Relaxed structures from a DFT study of Zr on W's site beside an adatom of H in free-standing monolayer 2H-WS2

They can include metastable forms and reference structures, such as a clean host or a free molecule. Learned potentials proposed many of the starting structures, and made any amorphous part.

A slab (HS72W35Zr, charge -1), relaxed in HSE06:
109
Lattice="18.9535 0 0 -9.4768 16.4142 0 0 0 19" pbc="T T F"
S -0.006 1.931 7.721
S -7.807 15.443 7.721
S 3.158 1.823 7.769
S 6.32 1.822 7.758
S 9.476 1.823 7.76
S 12.631 1.824 7.767
S 15.789 1.826 7.786
S -1.591 4.588 7.764
S 1.586 4.587 7.758
S 4.738 4.562 7.758
S 7.896 4.558 7.757
S 11.054 4.559 7.76
S 14.211 4.562 7.765
S -3.159 7.305 7.758
S 0.001 7.307 7.758
S 3.159 7.305 7.757
S 6.317 7.295 7.759
S 9.476 7.293 7.759
S 12.636 7.295 7.76
S -4.73 10.025 7.758
S -1.574 10.034 7.758
S 1.581 10.036 7.76
S 4.733 10.029 7.763
S 7.895 10.026 7.767
S 11.057 10.026 7.764
S -6.299 12.742 7.764
S 6.309 12.75 7.777
S -3.148 12.761 7.758
S 0.006 12.765 7.76
S 3.162 12.768 7.771
S 9.476 12.76 7.785
S 7.796 15.444 7.755
S -4.711 15.494 7.758
S -1.57 15.497 7.757
S 1.575 15.499 7.763
S 4.719 15.503 7.778
Zr 0.005 0.003 9.304
W 12.615 -0.001 9.329
W 15.747 0.01 9.348
W 4.741 2.737 9.316
W 7.897 2.735 9.315
W 11.05 2.737 9.32
W 14.205 2.742 9.329
W -1.601 2.777 9.328
W 1.592 2.774 9.319
W -3.166 5.492 9.321
W 0 5.492 9.319
W 3.163 5.489 9.316
W 6.318 5.471 9.315
W 9.474 5.47 9.316
W 12.631 5.474 9.318
W -4.736 8.208 9.318
W -1.578 8.215 9.318
W 1.58 8.215 9.318
W 4.736 8.207 9.318
W 7.896 8.201 9.319
W 11.056 8.201 9.318
W -6.303 10.926 9.321
W -3.151 10.939 9.318
W 0.002 10.944 9.319
W 3.156 10.941 9.324
W 6.307 10.924 9.328
W 9.478 10.93 9.329
W -7.872 13.638 9.327
W 7.883 13.631 9.348
W -4.721 13.668 9.319
W -1.572 13.675 9.318
W 1.576 13.677 9.324
W 4.731 13.674 9.337
W -6.278 16.405 9.319
W -3.142 16.409 9.316
W -0.001 16.412 9.319
S 3.163 1.826 10.868
S 6.321 1.823 10.873
S 9.472 1.824 10.876
S 12.621 1.83 10.884
S -0.002 1.94 10.918
S 15.78 1.851 10.89
S -1.589 4.596 10.881
S 1.589 4.59 10.877
S 4.74 4.562 10.873
S 7.895 4.558 10.873
S 11.051 4.561 10.876
S 14.208 4.572 10.88
S -3.159 7.308 10.879
S 0.001 7.308 10.878
S 3.159 7.303 10.878
S 6.316 7.29 10.875
S 9.476 7.29 10.875
S 12.635 7.295 10.876
S -4.727 10.024 10.879
S -1.575 10.033 10.878
S 1.577 10.032 10.88
S 4.728 10.019 10.884
S 7.895 10.015 10.883
S 11.063 10.018 10.879
S -6.291 12.739 10.881
S 6.294 12.724 10.899
S 9.494 12.74 10.89
S -3.147 12.761 10.878
S 0 12.763 10.88
S 3.15 12.761 10.887
S -7.797 15.441 10.918
S -4.707 15.495 10.877
S -1.573 15.498 10.878
S 1.564 15.499 10.884
S 4.69 15.503 10.899
S 7.704 15.391 11.028
H 8.919 16.091 11.279

A slab (HS72W35Zr, charge -2, net moment 1 μB), relaxed in r2SCAN+rVV10:
109
Lattice="19.0199 0 0 -9.5099 16.4717 0 0 0 19" pbc="T T F"
S 9.501 1.828 7.348
S 12.669 1.831 7.339
S 0.003 1.911 7.346
S 15.845 1.86 7.325
S 11.089 4.579 7.347
S 14.261 4.59 7.343
S 1.564 15.545 7.34
S 4.701 15.53 7.312
S 3.162 1.824 7.386
S 6.334 1.826 7.363
S -1.587 4.603 7.356
S 1.591 4.599 7.366
S 4.75 4.574 7.366
S 7.918 4.575 7.356
S -3.167 7.333 7.351
S 0.003 7.333 7.358
S 3.17 7.33 7.363
S 6.336 7.321 7.364
S 9.505 7.322 7.358
S 12.679 7.325 7.352
S -4.747 10.064 7.357
S -1.581 10.068 7.356
S 1.585 10.067 7.36
S 4.752 10.065 7.369
S 7.921 10.066 7.373
S 11.096 10.065 7.365
S -6.325 12.793 7.372
S -3.163 12.805 7.359
S -0.001 12.804 7.353
S 3.169 12.802 7.362
S 6.341 12.795 7.388
S 9.504 12.815 7.404
S -7.853 15.507 7.361
S -4.735 15.546 7.368
S -1.585 15.548 7.353
S 7.852 15.495 7.376
W 15.762 0.02 8.839
W 4.754 2.744 8.93
W 7.923 2.743 8.917
W 11.089 2.745 8.904
W -1.604 2.781 8.922
W 1.593 2.787 8.94
W 14.26 2.755 8.897
W -3.176 5.51 8.912
W -0.001 5.513 8.925
W 3.171 5.508 8.928
W 6.338 5.49 8.923
W 9.508 5.488 8.915
W 12.677 5.492 8.909
W -4.751 8.236 8.916
W -1.584 8.244 8.92
W 1.583 8.244 8.926
W 4.751 8.237 8.928
W 7.922 8.231 8.926
W 11.097 8.23 8.919
W -6.324 10.965 8.928
W -3.162 10.976 8.922
W 0.001 10.981 8.922
W 3.163 10.977 8.928
W 6.328 10.968 8.941
W 9.513 10.966 8.935
W -4.736 13.713 8.931
W -1.578 13.72 8.92
W 1.578 13.723 8.915
W 4.746 13.725 8.924
W -6.297 16.457 8.944
W -3.154 16.463 8.924
W -0.003 16.466 8.911
W 3.144 16.461 8.895
W -7.892 13.687 8.953
W 7.908 13.687 8.987
Zr 9.506 16.47 8.992
S 15.84 1.815 10.448
S 3.172 1.833 10.491
S 6.346 1.828 10.485
S 9.513 1.828 10.472
S 12.675 1.828 10.456
S -1.602 4.605 10.482
S 1.589 4.613 10.495
S 4.756 4.578 10.488
S 7.927 4.572 10.479
S 11.095 4.571 10.471
S 14.26 4.575 10.469
S -3.171 7.327 10.481
S -0.004 7.334 10.489
S 3.168 7.331 10.492
S 6.338 7.316 10.488
S 9.512 7.312 10.481
S 12.682 7.314 10.477
S 11.105 10.048 10.489
S -4.742 10.054 10.487
S -1.581 10.066 10.486
S 1.579 10.069 10.491
S 4.741 10.057 10.497
S 7.923 10.051 10.497
S -6.305 12.777 10.503
S -3.153 12.801 10.489
S 0.003 12.809 10.484
S 3.16 12.814 10.484
S 6.3 12.78 10.515
S 9.528 12.772 10.507
S -4.714 15.544 10.498
S -1.572 15.55 10.483
S 1.579 15.555 10.474
S 4.737 15.571 10.458
S -0.007 1.958 10.553
S -7.811 15.494 10.563
S 7.938 15.421 10.756
H 8.802 14.844 11.688

A slab (HS72W35Zr, charge -2, net moment 1 μB), relaxed in r2SCAN+rVV10:
109
Lattice="19.0199 0 0 -9.5099 16.4717 0 0 0 19" pbc="T T F"
S 3.168 1.827 7.418
S 6.341 1.823 7.404
S 9.51 1.823 7.4
S 12.68 1.823 7.404
S 15.853 1.827 7.418
S 0 1.932 7.369
S -1.591 4.606 7.4
S 1.591 4.606 7.4
S 4.752 4.575 7.4
S 7.923 4.568 7.393
S 11.098 4.568 7.393
S 14.268 4.575 7.4
S -3.167 7.332 7.398
S 0 7.336 7.401
S 3.168 7.333 7.398
S 6.332 7.314 7.39
S 9.51 7.313 7.386
S 12.689 7.314 7.391
S -4.748 10.068 7.406
S -1.582 10.071 7.406
S 1.583 10.071 7.406
S 4.748 10.068 7.406
S 7.905 10.051 7.373
S 11.115 10.051 7.373
S -6.328 12.798 7.427
S -3.164 12.806 7.413
S 0 12.807 7.408
S 3.164 12.806 7.413
S 6.329 12.798 7.427
S -7.835 15.494 7.39
S -4.727 15.542 7.412
S -1.577 15.547 7.406
S 1.578 15.547 7.406
S 4.728 15.542 7.412
S 7.836 15.494 7.39
S 9.51 12.826 7.464
W 7.92 8.227 8.946
W 11.101 8.227 8.946
W 9.511 10.934 8.903
Zr 0 0.006 8.986
W 4.758 2.747 8.965
W 7.927 2.742 8.96
W 11.094 2.742 8.96
W 14.263 2.747 8.965
W -1.596 2.792 8.97
W 1.597 2.792 8.97
W -3.173 5.51 8.963
W 0 5.514 8.966
W 3.173 5.51 8.963
W 6.34 5.489 8.956
W 9.51 5.485 8.951
W 12.68 5.489 8.956
W -4.753 8.235 8.961
W -1.584 8.245 8.967
W 1.585 8.245 8.967
W 4.754 8.235 8.961
W -3.162 10.976 8.973
W 0 10.98 8.972
W 3.163 10.976 8.973
W 6.335 10.968 8.971
W 12.685 10.968 8.971
W -7.894 13.704 9.017
W -4.737 13.715 8.984
W -1.578 13.72 8.974
W 1.579 13.72 8.974
W 4.738 13.715 8.984
W 7.895 13.704 9.017
W -6.292 16.465 8.978
W -3.151 16.463 8.971
W 0 16.466 8.968
W 3.152 16.463 8.971
W 6.293 16.465 8.978
S 3.174 1.841 10.523
S 6.346 1.832 10.526
S 9.51 1.831 10.524
S 12.675 1.832 10.526
S 15.846 1.841 10.524
S -1.594 4.612 10.531
S 1.594 4.612 10.531
S 4.759 4.581 10.522
S 7.927 4.576 10.517
S 11.093 4.576 10.517
S 14.262 4.581 10.522
S -3.172 7.33 10.528
S 0 7.334 10.531
S 3.173 7.33 10.528
S 6.344 7.318 10.518
S 9.51 7.316 10.506
S 12.677 7.318 10.518
S -4.752 10.055 10.531
S -1.582 10.064 10.536
S 1.583 10.064 10.536
S 4.753 10.055 10.531
S 7.941 10.057 10.508
S 11.08 10.057 10.508
S -3.155 12.801 10.541
S 0 12.806 10.538
S 3.155 12.801 10.541
S -4.718 15.551 10.544
S -1.574 15.552 10.536
S 1.575 15.552 10.536
S 4.719 15.551 10.544
S 0 1.949 10.581
S -6.305 12.777 10.556
S 6.306 12.777 10.556
S -7.819 15.528 10.595
S 7.82 15.528 10.595
S 9.51 12.919 10.685
H 9.509 13.968 11.631

A slab (HS72W35Zr, charge -2, net moment 1 μB), relaxed in r2SCAN+rVV10:
109
Lattice="19.0199 0 0 -9.5099 16.4717 0 0 0 19" pbc="T T F"
S -0.007 1.935 7.72
S -7.837 15.497 7.72
S 3.166 1.827 7.766
S 6.338 1.828 7.759
S 9.508 1.828 7.759
S 12.675 1.83 7.769
S 15.844 1.833 7.779
S -1.597 4.603 7.763
S 1.589 4.602 7.758
S 4.752 4.574 7.759
S 7.922 4.573 7.759
S 11.091 4.574 7.761
S 14.26 4.575 7.765
S -3.173 7.329 7.758
S 0 7.331 7.757
S 3.17 7.329 7.758
S 6.337 7.319 7.759
S 9.508 7.317 7.761
S 12.679 7.319 7.758
S -4.748 10.058 7.758
S -1.581 10.067 7.759
S 1.586 10.07 7.762
S 4.748 10.06 7.765
S 7.923 10.061 7.768
S 11.093 10.061 7.765
S -6.321 12.786 7.763
S -3.16 12.805 7.757
S 0.004 12.809 7.763
S 3.172 12.812 7.771
S 6.327 12.792 7.777
S 9.51 12.803 7.778
S -4.73 15.546 7.758
S 7.819 15.495 7.757
S -1.577 15.551 7.758
S 1.577 15.553 7.765
S 4.732 15.554 7.777
Zr 0.002 0.001 9.304
W 9.505 0.001 9.322
W 12.658 -0.002 9.332
W 15.795 0.02 9.348
W 4.751 2.742 9.319
W 7.924 2.741 9.319
W 11.086 2.744 9.323
W 14.26 2.747 9.332
W 1.599 2.781 9.322
W 17.408 2.784 9.329
W -3.177 5.509 9.323
W -0.002 5.512 9.321
W 3.171 5.505 9.32
W 6.336 5.491 9.319
W 9.506 5.487 9.319
W 12.675 5.496 9.321
W -1.584 8.239 9.32
W 1.583 8.239 9.321
W 4.754 8.23 9.322
W 7.92 8.228 9.322
W 11.098 8.228 9.321
W 14.263 8.234 9.32
W -6.327 10.965 9.323
W -3.166 10.98 9.32
W 0 10.981 9.322
W 3.166 10.982 9.327
W 6.328 10.962 9.332
W 9.51 10.974 9.331
W -4.737 13.713 9.321
W -1.582 13.722 9.321
W 1.585 13.722 9.328
W 4.745 13.72 9.34
W 7.915 13.668 9.348
W 11.116 13.683 9.329
W -6.302 16.465 9.322
W -3.156 16.465 9.319
S 3.171 1.83 10.877
S 6.338 1.828 10.878
S 9.504 1.83 10.883
S 12.666 1.836 10.888
S -0.005 1.945 10.922
S 15.837 1.858 10.899
S -1.595 4.611 10.886
S 1.591 4.604 10.883
S 4.753 4.574 10.878
S 7.921 4.572 10.878
S 11.089 4.577 10.88
S 14.257 4.585 10.883
S -3.173 7.332 10.884
S -0.001 7.332 10.884
S 3.169 7.326 10.883
S 6.337 7.314 10.882
S 9.509 7.314 10.88
S 12.679 7.32 10.883
S -4.746 10.057 10.883
S -1.583 10.067 10.882
S 1.581 10.066 10.884
S 4.744 10.05 10.888
S 7.924 10.05 10.888
S 11.1 10.053 10.883
S -6.314 12.783 10.886
S -3.16 12.804 10.884
S -0.002 12.807 10.884
S 3.161 12.805 10.894
S 6.315 12.767 10.903
S 9.528 12.785 10.899
S -7.828 15.494 10.922
S -4.726 15.546 10.883
S -1.58 15.552 10.883
S 1.567 15.554 10.888
S 4.705 15.556 10.903
S 7.73 15.443 11.026
H 8.948 16.145 11.28

A slab (HS72W35Zr, net moment 1 μB), relaxed in r2SCAN+rVV10:
109
Lattice="19.0199 0 0 -9.5099 16.4717 0 0 0 19" pbc="T T F"
S 3.177 1.833 7.947
S 6.347 1.831 7.937
S 9.504 1.833 7.936
S 12.658 1.836 7.936
S 15.798 1.861 7.921
S 0.014 1.962 7.897
S -1.599 4.616 7.933
S 1.599 4.621 7.936
S 4.76 4.58 7.938
S 7.923 4.578 7.936
S 11.086 4.581 7.936
S 14.249 4.592 7.936
S -3.172 7.332 7.934
S 0 7.335 7.935
S 3.173 7.334 7.933
S 6.34 7.321 7.936
S 9.507 7.321 7.937
S 12.675 7.325 7.936
S -4.741 10.055 7.934
S -1.578 10.066 7.934
S 1.584 10.067 7.934
S 4.744 10.056 7.933
S 7.924 10.06 7.938
S 11.098 10.06 7.936
S -6.296 12.772 7.935
S -3.148 12.8 7.933
S 0.004 12.807 7.934
S 3.157 12.804 7.935
S 6.302 12.774 7.933
S -7.807 15.487 7.911
S -4.704 15.543 7.937
S 4.713 15.55 7.932
S 7.819 15.477 7.901
S -1.569 15.551 7.934
S 1.574 15.554 7.934
S 9.512 12.81 7.951
Zr 0.019 0.001 9.5
W 9.511 0 9.5
W 12.656 0.001 9.5
H 17.33 0.975 9.5
W 4.761 2.746 9.5
W 7.924 2.749 9.5
W -1.603 2.808 9.5
W 1.615 2.805 9.5
W 11.082 2.751 9.5
W 14.231 2.766 9.5
W -3.182 5.511 9.5
W -0.003 5.515 9.5
W 3.18 5.515 9.5
W 6.342 5.494 9.5
W 9.505 5.493 9.5
W 12.668 5.5 9.5
W -4.754 8.234 9.5
W -1.585 8.243 9.5
W 1.587 8.243 9.5
W 4.754 8.236 9.5
W 7.922 8.233 9.5
W 11.093 8.235 9.5
W -6.323 10.956 9.5
W -3.158 10.974 9.5
W 0.003 10.98 9.5
W 3.164 10.976 9.5
W 6.324 10.959 9.5
W 9.513 10.978 9.5
W -7.864 13.686 9.5
W -4.722 13.708 9.5
W -1.573 13.721 9.5
W 1.579 13.724 9.5
W 4.732 13.718 9.5
W 7.874 13.669 9.5
W -6.284 16.45 9.5
W -3.14 16.469 9.5
W 6.277 16.456 9.5
S 9.512 12.81 11.048
S 3.177 1.833 11.053
S 6.347 1.831 11.064
S 9.504 1.833 11.064
S 12.658 1.836 11.064
S 15.798 1.861 11.079
S 0.014 1.962 11.103
S -1.599 4.616 11.068
S 1.599 4.621 11.065
S 4.76 4.58 11.062
S 7.923 4.578 11.064
S 11.086 4.581 11.064
S 14.249 4.592 11.064
S -3.172 7.332 11.066
S 0 7.335 11.066
S 3.173 7.334 11.067
S 6.34 7.321 11.065
S 9.507 7.321 11.063
S 12.675 7.325 11.065
S -4.741 10.055 11.066
S -1.578 10.066 11.066
S 1.584 10.067 11.066
S 4.744 10.056 11.067
S 7.924 10.06 11.062
S 11.097 10.06 11.064
S -6.297 12.772 11.065
S -3.148 12.8 11.067
S 0.004 12.807 11.066
S 3.157 12.804 11.066
S 6.302 12.774 11.067
S -7.808 15.487 11.088
S -4.704 15.543 11.063
S 4.713 15.55 11.068
S 7.819 15.477 11.098
S -1.569 15.551 11.067
S 1.575 15.554 11.066

A slab (HS72W35Zr, net moment 1 μB), relaxed in HSE06:
109
Lattice="18.9535 0 0 -9.4768 16.4142 0 0 0 19" pbc="T T F"
S 3.17 1.83 7.948
S 6.325 1.825 7.942
S 9.47 1.827 7.94
S 12.613 1.83 7.941
S 15.742 1.855 7.927
S 0.01 1.956 7.897
S -1.594 4.6 7.937
S 1.592 4.597 7.941
S 4.742 4.566 7.943
S 7.895 4.563 7.94
S 11.046 4.565 7.94
S 14.198 4.577 7.94
S -3.162 7.306 7.938
S 0 7.308 7.939
S 3.159 7.306 7.937
S 6.316 7.296 7.941
S 9.473 7.297 7.942
S 12.63 7.3 7.94
S -4.725 10.02 7.939
S -1.574 10.03 7.938
S 1.576 10.031 7.939
S 4.726 10.02 7.938
S 7.896 10.027 7.942
S 11.057 10.026 7.94
S -6.269 12.725 7.936
S 6.273 12.728 7.934
S -3.138 12.757 7.937
S 0.002 12.762 7.938
S 3.143 12.76 7.939
S -7.78 15.428 7.915
S 7.793 15.424 7.91
S -4.693 15.493 7.942
S -1.566 15.498 7.937
S 1.567 15.5 7.938
S 4.695 15.496 7.935
S 9.479 12.772 7.962
Zr 0.031 0.015 9.5
W 9.476 0.001 9.5
W 12.611 0.001 9.5
H 17.271 0.968 9.5
W 4.746 2.739 9.5
W 7.896 2.74 9.5
W 11.042 2.742 9.5
W -1.601 2.799 9.5
W 1.613 2.783 9.5
W 14.181 2.757 9.5
W -3.172 5.491 9.5
W -0.004 5.493 9.5
W 3.167 5.494 9.5
W 6.319 5.475 9.5
W 9.471 5.475 9.5
W 12.623 5.481 9.5
W -4.739 8.205 9.5
W -1.58 8.213 9.5
W 1.58 8.213 9.5
W 4.735 8.206 9.5
W 7.893 8.206 9.5
W 11.053 8.208 9.5
W -6.303 10.919 9.5
W -3.147 10.937 9.5
W 0.001 10.941 9.5
W 3.151 10.938 9.5
W 6.301 10.922 9.5
W 9.479 10.94 9.5
W -7.82 13.634 9.5
W 7.83 13.621 9.5
W -4.707 13.662 9.5
W -1.568 13.675 9.5
W 1.571 13.676 9.5
W 4.713 13.67 9.5
W -6.266 16.406 9.5
W -3.131 16.411 9.5
W 6.251 16.4 9.5
S 9.479 12.772 11.039
S 3.17 1.83 11.053
S 6.325 1.825 11.058
S 9.47 1.827 11.059
S 12.613 1.83 11.059
S 15.742 1.855 11.072
S 0.009 1.956 11.103
S -1.594 4.6 11.063
S 1.592 4.597 11.059
S 4.742 4.566 11.058
S 7.895 4.563 11.06
S 11.046 4.565 11.059
S 14.198 4.576 11.059
S -3.162 7.306 11.061
S 0 7.308 11.061
S 3.159 7.306 11.063
S 6.316 7.296 11.06
S 9.473 7.297 11.059
S 12.63 7.3 11.06
S -4.725 10.02 11.061
S -1.574 10.03 11.062
S 1.576 10.031 11.061
S 4.726 10.02 11.062
S 7.896 10.027 11.058
S 11.057 10.026 11.06
S -6.269 12.726 11.064
S 6.273 12.728 11.066
S -3.138 12.757 11.062
S 0.002 12.762 11.061
S 3.143 12.76 11.061
S -7.78 15.428 11.085
S 7.792 15.424 11.09
S -4.693 15.493 11.059
S -1.566 15.498 11.062
S 1.567 15.5 11.061
S 4.694 15.496 11.064

A slab (HS72W35Zr, charge +2, net moment 1 μB), relaxed in rev-vdW-DF2:
109
Lattice="19.0394 0 0 -9.5197 16.4886 0 0 0 19" pbc="T T F"
S 3.176 1.836 7.303
S 6.355 1.833 7.29
S 9.517 1.834 7.29
S 12.683 1.835 7.301
S 15.856 1.834 7.312
S -0.002 1.96 7.27
S -1.601 4.631 7.29
S 1.6 4.633 7.288
S 4.765 4.586 7.291
S 7.935 4.582 7.29
S 11.102 4.578 7.292
S 14.267 4.585 7.294
S -3.177 7.34 7.288
S -0.002 7.349 7.288
S 3.177 7.345 7.288
S 6.347 7.325 7.29
S 9.515 7.325 7.292
S 12.69 7.328 7.289
S -4.752 10.067 7.288
S -1.581 10.08 7.286
S 1.585 10.078 7.289
S 4.75 10.067 7.295
S 7.931 10.067 7.301
S 11.106 10.063 7.294
S -6.312 12.788 7.291
S -3.155 12.812 7.287
S 0 12.821 7.29
S 3.161 12.818 7.299
S 6.309 12.782 7.297
S 9.515 12.813 7.311
S -7.823 15.509 7.271
S 7.827 15.513 7.342
S -4.708 15.558 7.288
S -1.571 15.569 7.288
S 1.574 15.569 7.295
S 4.704 15.56 7.295
Zr 0.04 0.027 8.864
W 6.375 0 8.868
W 9.519 0.002 8.872
W 12.662 0 8.882
W 15.754 0.001 8.889
W 4.764 2.749 8.867
W 11.095 2.749 8.873
W -1.601 2.816 8.874
W 1.603 2.819 8.868
W 7.935 2.75 8.869
W 14.272 2.756 8.878
W -0.002 5.527 8.869
W 3.187 5.521 8.868
W 6.349 5.497 8.869
W 9.518 5.495 8.87
W 12.684 5.502 8.87
W 15.85 5.518 8.87
W -4.761 8.243 8.868
W 4.762 8.241 8.872
W 7.928 8.235 8.873
W 11.106 8.235 8.87
W -1.589 8.257 8.868
W 1.587 8.254 8.869
W -3.165 10.985 8.868
W 0.001 10.993 8.87
W 3.164 10.985 8.875
W 6.33 10.965 8.882
W 9.523 10.982 8.878
W 12.704 10.968 8.87
W 7.881 13.644 8.89
W -7.885 13.696 8.874
W -4.733 13.724 8.869
W -1.579 13.736 8.869
W 1.574 13.736 8.875
W 4.739 13.728 8.882
W -6.279 16.466 8.868
S 3.178 1.837 10.433
S 6.354 1.833 10.446
S 15.856 1.853 10.449
S 1.601 4.633 10.448
S 4.764 4.585 10.445
S 7.934 4.581 10.448
S 11.101 4.582 10.449
S 14.266 4.594 10.45
S -3.177 7.342 10.449
S -0.003 7.349 10.449
S 9.517 7.322 10.449
S 12.692 7.328 10.45
S -4.75 10.066 10.449
S -3.156 12.811 10.45
S 7.833 15.516 10.418
S -4.708 15.558 10.448
S 9.512 1.835 10.452
S 12.677 1.843 10.454
S 0.001 1.964 10.47
S -1.6 4.635 10.451
S 3.175 7.342 10.451
S 6.346 7.321 10.452
S -1.583 10.079 10.45
S 1.58 10.075 10.453
S 4.743 10.058 10.457
S 7.934 10.058 10.454
S 11.113 10.058 10.45
S -6.307 12.787 10.45
S -0.005 12.819 10.452
S 3.153 12.813 10.456
S 6.298 12.771 10.473
S 9.531 12.803 10.45
S -7.818 15.509 10.469
S -1.574 15.568 10.451
S 1.564 15.567 10.457
S 4.688 15.556 10.474
H 7.501 15.324 11.73

A slab (HS72W35Zr, charge +1, net moment 2 μB), relaxed in rev-vdW-DF2:
109
Lattice="19.0394 0 0 -9.5197 16.4886 0 0 0 19" pbc="T T F"
S 3.174 1.833 7.312
S 6.354 1.833 7.298
S 9.517 1.833 7.299
S 12.684 1.834 7.31
S 15.856 1.834 7.32
S 0 1.956 7.277
S -1.601 4.627 7.298
S 1.6 4.632 7.295
S 4.764 4.584 7.299
S 7.934 4.581 7.3
S 11.102 4.579 7.302
S 14.269 4.585 7.303
S -3.177 7.34 7.296
S -0.003 7.348 7.295
S 3.176 7.344 7.296
S 6.348 7.326 7.299
S 9.516 7.324 7.301
S 12.69 7.328 7.3
S -4.753 10.067 7.296
S -1.583 10.08 7.295
S 1.585 10.079 7.297
S 4.75 10.067 7.301
S 7.93 10.068 7.309
S 11.107 10.065 7.304
S -6.32 12.793 7.304
S -3.157 12.813 7.295
S 0 12.821 7.297
S 3.162 12.818 7.305
S 6.316 12.787 7.305
S 9.516 12.808 7.319
S -7.824 15.512 7.275
S 7.828 15.515 7.332
S -4.71 15.557 7.297
S -1.572 15.568 7.297
S 1.575 15.569 7.302
S 4.708 15.56 7.303
Zr 0.031 0.01 8.868
W 6.372 -0.001 8.876
W 9.519 0.001 8.879
W 15.762 0 8.893
W 4.762 2.747 8.875
W 7.934 2.75 8.877
W 11.096 2.749 8.881
W -1.598 2.81 8.881
W 1.598 2.819 8.875
W 14.272 2.756 8.886
W -0.002 5.525 8.876
W 3.186 5.521 8.875
W 6.347 5.496 8.876
W 9.518 5.495 8.878
W 12.686 5.5 8.879
W 15.851 5.518 8.878
W -4.759 8.244 8.877
W 4.761 8.242 8.878
W 7.93 8.235 8.881
W 11.104 8.236 8.879
W -1.589 8.255 8.875
W 1.586 8.253 8.876
W -6.333 10.97 8.879
W -3.167 10.986 8.876
W 0.001 10.992 8.876
W 3.165 10.985 8.881
W 6.327 10.967 8.888
W 9.523 10.978 8.886
W -7.901 13.703 8.884
W -4.734 13.723 8.877
W -1.579 13.736 8.877
W 1.575 13.736 8.881
W 4.74 13.728 8.886
W 7.894 13.653 8.896
W -6.28 16.465 8.876
W 3.144 16.486 8.889
S 3.174 1.835 10.438
S 7.833 15.514 10.432
S 6.352 1.833 10.453
S 9.513 1.834 10.458
S 12.678 1.841 10.46
S 15.857 1.85 10.455
S 0.002 1.96 10.474
S -1.599 4.631 10.457
S 1.6 4.632 10.455
S 4.763 4.583 10.451
S 7.932 4.581 10.454
S 11.101 4.581 10.456
S 14.269 4.593 10.457
S -3.176 7.342 10.456
S -0.003 7.348 10.455
S 3.174 7.342 10.456
S 6.346 7.322 10.457
S 9.517 7.322 10.457
S 12.692 7.329 10.455
S -4.75 10.067 10.457
S -1.583 10.079 10.456
S 1.581 10.076 10.458
S 4.743 10.06 10.463
S 7.931 10.059 10.46
S 11.114 10.06 10.458
S -6.314 12.792 10.456
S -3.157 12.812 10.457
S -0.004 12.819 10.458
S 3.155 12.814 10.46
S 6.304 12.775 10.474
S 9.53 12.799 10.461
S -7.821 15.513 10.479
S -4.71 15.557 10.455
S -1.575 15.568 10.456
S 1.565 15.566 10.463
S 4.694 15.556 10.477
H 7.445 15.298 11.725

A slab (HS72W35Zr, net moment 1 μB), relaxed in rev-vdW-DF2:
109
Lattice="19.0394 0 0 -9.5197 16.4886 0 0 0 19" pbc="T T F"
S 3.166 1.828 7.328
S 6.351 1.834 7.313
S 9.519 1.832 7.316
S 12.682 1.832 7.322
S 15.851 1.841 7.326
S 0.005 1.955 7.283
S -1.603 4.618 7.315
S 1.597 4.637 7.303
S 4.764 4.583 7.313
S 7.932 4.579 7.317
S 11.101 4.58 7.317
S 14.271 4.585 7.319
S -3.178 7.341 7.31
S -0.002 7.348 7.31
S 3.175 7.343 7.313
S 6.346 7.327 7.316
S 9.517 7.324 7.317
S 12.689 7.326 7.317
S -4.751 10.066 7.31
S -1.584 10.078 7.312
S 1.584 10.08 7.313
S 4.75 10.068 7.316
S 7.927 10.067 7.322
S 11.106 10.067 7.319
S -6.322 12.792 7.315
S -3.158 12.813 7.311
S 0.002 12.82 7.313
S 3.16 12.817 7.318
S 6.318 12.791 7.317
S 9.52 12.807 7.326
S -7.824 15.515 7.283
S 7.832 15.514 7.323
S -4.705 15.552 7.303
S -1.573 15.566 7.313
S 1.575 15.569 7.316
S 4.717 15.564 7.317
Zr 0.018 0.009 8.873
W 6.369 -0.001 8.888
W 9.518 -0.001 8.893
W 15.785 0.01 8.9
W 4.757 2.747 8.886
W 7.933 2.746 8.891
W -1.604 2.79 8.891
W 1.59 2.83 8.884
W 11.098 2.75 8.896
W 14.267 2.754 8.898
W -3.185 5.521 8.891
W -0.002 5.525 8.888
W 3.184 5.516 8.888
W 6.345 5.497 8.891
W 9.516 5.494 8.894
W 12.686 5.497 8.894
W -4.76 8.244 8.892
W 4.759 8.244 8.893
W 7.931 8.236 8.896
W 11.103 8.238 8.894
W -1.589 8.252 8.89
W 1.584 8.255 8.891
W -6.33 10.97 8.891
W -3.168 10.986 8.89
W -0.001 10.992 8.892
W 3.165 10.986 8.895
W 6.328 10.97 8.899
W 9.518 10.979 8.898
W -7.905 13.704 8.892
W -4.737 13.725 8.888
W -1.578 13.733 8.891
W 1.577 13.737 8.895
W 4.737 13.727 8.895
W 7.901 13.665 8.899
W -6.273 16.451 8.884
W 3.145 16.484 8.9
S 3.164 1.827 10.441
S 7.837 15.517 10.443
S 6.347 1.833 10.464
S 9.515 1.832 10.471
S 12.678 1.836 10.473
S 15.854 1.854 10.468
S 0.008 1.954 10.483
S -1.599 4.62 10.465
S 1.596 4.634 10.47
S 4.761 4.58 10.464
S 7.93 4.578 10.467
S 11.101 4.582 10.471
S 14.272 4.591 10.469
S -3.176 7.342 10.471
S -0.003 7.345 10.469
S 3.172 7.339 10.469
S 6.344 7.324 10.47
S 9.518 7.323 10.471
S 12.691 7.327 10.469
S -4.75 10.067 10.471
S -1.585 10.077 10.469
S 1.581 10.078 10.472
S 4.745 10.063 10.475
S 7.929 10.062 10.473
S 11.112 10.065 10.469
S -6.319 12.794 10.465
S -3.16 12.814 10.469
S -0.002 12.819 10.472
S 3.157 12.815 10.473
S 6.31 12.784 10.479
S 9.532 12.803 10.467
S -7.823 15.518 10.483
S -4.709 15.554 10.47
S -1.578 15.566 10.469
S 1.568 15.567 10.475
S 4.707 15.561 10.479
H 7.41 15.269 11.717
